Relaxed structures: Fd-3m NdMg2(111) on Pn-3m Cu2O(111)

1 cell of NdMg2(111) on 1 of Cu2O(111), with [1-10] along [10-1]; the film is strained by −2.0% and −2.0% in the plane and +1.6% along its normal. The learned potential PET-MAD placed the film on the substrate, for up to three pairs of terminations. DFT then relaxed up to 6 Å on each side of the interface, with the rest of the substrate held and the rest of the film rigid, and the same atoms of each slab alone.

The interface (36 Cu, 12 Mg, 6 Nd and 18 O atoms), relaxed in r2SCAN+rVV10:
72
Lattice="5.996 0 0 -2.998 5.1927 0 0 0 48" pbc="T T F"
O 3 1.224 6.518
Cu 1.522 0.423 7.174
Cu 4.491 0.457 7.189
Cu 2.971 2.905 7.184
Cu 0.072 2.359 7.41
O 2.999 4.689 7.674
O -0.015 3.45 8.96
Cu 3.003 4.962 9.511
Cu -0.007 5.174 9.538
Cu -1.495 2.601 9.626
Cu 1.473 2.615 9.64
O 2.986 1.71 10.147
O 0 0 11.345
Cu 0 1.731 11.957
Cu 2.998 1.731 11.957
Cu -1.499 4.327 11.957
Cu 1.499 4.327 11.957
O 0 3.462 12.569
O 2.998 1.731 13.793
Cu 1.499 0.865 14.404
Cu 4.497 0.865 14.404
Cu 0 3.462 14.404
Cu 2.998 3.462 14.404
O 0 0 15.016
O 0 3.462 16.24
Cu 0 0 16.852
Cu 2.998 0 16.852
Cu -1.499 2.596 16.852
Cu 1.499 2.596 16.852
O 2.998 1.731 17.464
O 0 0 18.688
Cu 0 1.731 19.3
Cu 2.998 1.731 19.3
Cu -1.499 4.327 19.3
Cu 1.499 4.327 19.3
O 0 3.462 19.912
O 2.998 1.731 21.136
Cu 1.499 0.865 21.748
Cu 4.497 0.865 21.748
Cu 0 3.462 21.748
Cu 2.998 3.462 21.748
O 2.983 5.176 22.377
O 0.023 3.411 23.572
Cu 3.083 0.681 23.696
Cu 2.228 4.858 24.101
Cu -1.401 2.493 24.334
Cu 1.354 2.308 24.432
Cu -1.544 4.788 24.883
O 3.082 2.014 25.329
O 1.672 4.58 25.892
Cu -0.144 1.072 26.069
Cu 0.208 3.644 26.532
Cu 2.126 0.796 26.769
Nd 3.229 3.464 27.242
O -0.794 2.311 27.44
Mg 3.373 0.079 28.816
Nd 0.43 1.776 29.231
Mg 2 4.314 31.143
Mg 3.495 1.721 31.323
Mg -1.01 4.313 31.318
Nd 0.513 1.707 33.204
Mg 3.495 3.441 33.805
Nd 0.499 5.172 34.401
Mg -1.001 2.577 36.341
Mg 2.001 2.573 36.343
Mg -2.499 5.173 36.346
Nd 0.494 5.174 38.331
Mg 0.494 1.706 38.876
Nd 3.485 3.434 39.506
Mg 1.976 0.843 41.393
Mg 4.994 0.842 41.396
Mg 0.486 3.423 41.39

The strained slab of Fd-3m NdMg2(111) alone (12 Mg and 6 Nd atoms), relaxed in r2SCAN+rVV10:
18
Lattice="5.996 0 0 -2.998 5.1927 0 0 0 26.88" pbc="T T F"
Nd 3.404 3.421 6.926
Mg 0.383 5.165 7.246
Nd 0.346 1.724 8.052
Mg 3.376 1.704 9.874
Mg -1.119 4.303 9.874
Mg 1.884 4.298 9.88
Nd 0.41 1.687 11.835
Mg 3.389 3.429 12.418
Nd 0.393 5.16 13.014
Mg -1.107 2.565 14.955
Mg 1.894 2.561 14.957
Mg -2.605 5.161 14.96
Nd 0.387 5.162 16.944
Mg 0.387 1.693 17.49
Nd 3.379 3.422 18.12
Mg 1.87 0.831 20.007
Mg 4.888 0.829 20.01
Mg 0.38 3.41 20.004
